Relaxed crystal structures

HgPSe3 (C2/c), relaxed in PBE:
{"group": "C2/c", "cell": {"a": 6.705, "b": 11.65, "c": 15.27, "beta": 99.96}, "sites": [["Hg", "8f", 0.1659, 0.0964, 0.4395], ["P", "8f", 0.1999, 0.2311, 0.9242], ["Se", "8f", 0.1322, 0.4218, 0.1109], ["Se", "8f", 0.133, 0.1978, 0.601], ["Se", "8f", 0.224, 0.1176, 0.1482]]}

Cu3PSe4 (Pmn21), relaxed in PBE:
{"group": "Pmn2_1", "cell": {"a": 7.769, "b": 6.742, "c": 6.437}, "sites": [["Cu", "4b", 0.2465, 0.3241, 0.005], ["Cu", "2a", 0, 0.1541, 0.4945], ["P", "2a", 0, 0.8278, -0.0035], ["Se", "2a", 0, 0.8214, 0.3553], ["Se", "2a", 0, 0.1468, 0.872], ["Se", "4b", 0.2566, 0.3367, 0.3785]]}

SrZn2P2 (P-3m1), relaxed in PBE:
{"group": "P-3m1", "cell": {"a": 4.109, "c": 7.122}, "sites": [["Sr", "1a", 0, 0, 0], ["Zn", "2d", "1/3", "2/3", 0.6298], ["P", "2d", "1/3", "2/3", 0.2742]]}

LaZnPO (P4/nmm), relaxed in PBE:
{"group": "P4/nmm", "origin": 2, "cell": {"a": 4.046, "c": 8.961}, "sites": [["La", "2c", 0.25, 0.25, 0.1388], ["Zn", "2b", 0.75, 0.25, 0.5], ["P", "2c", 0.25, 0.25, 0.6635], ["O", "2a", 0.75, 0.25, 0]]}

NdZnPO (R-3m), relaxed in PBE:
{"group": "R-3m", "cell": {"a": 4.001, "c": 31.248}, "sites": [["Nd", "6c", 0, 0, 0.3814], ["Zn", "6c", 0, 0, 0.1962], ["P", "6c", 0, 0, 0.1143], ["O", "6c", 0, 0, 0.3051]]}
